Relaxed crystal structures

YBiO4 (I41/a), relaxed in r2SCAN+rVV10:
{"group": "I4_1/a", "origin": 2, "cell": {"a": 5.311, "c": 11.108}, "sites": [["Bi", "4a", 0, 0.25, 0.125], ["Y", "4b", 0, 0.25, 0.625], ["O", "16f", 0.2007, 0.9944, 0.2209]]}

BiScO4 (P-1), relaxed in r2SCAN+rVV10:
{"group": "P-1", "cell": {"a": 4.839, "b": 5.831, "c": 13.479, "alpha": 91.59, "beta": 91.31, "gamma": 88.92}, "sites": [["Bi", "1a", 0, 0, 0], ["Bi", "2i", -0.0035, 0.3249, 0.2028], ["Bi", "2i", 0.0002, 0.6685, 0.4028], ["Sc", "1e", 0.5, 0.5, 0], ["Sc", "2i", 0.4993, 0.824, 0.2004], ["Sc", "2i", 0.5033, 0.1551, 0.4001], ["O", "2i", 0.2047, 0.289, 0.0648], ["O", "2i", 0.7916, 0.0375, 0.1367], ["O", "2i", 0.2959, 0.7872, 0.0635], ["O", "2i", 0.7069, 0.5399, 0.1373], ["O", "2i", 0.2179, 0.6053, 0.269], ["O", "2i", 0.7806, 0.3778, 0.3367], ["O", "2i", 0.2889, 0.1071, 0.2654], ["O", "2i", 0.7233, 0.8805, 0.3336], ["O", "2i", 0.7639, 0.6054, 0.5297], ["O", "2i", 0.7312, 0.1025, 0.5322]]}
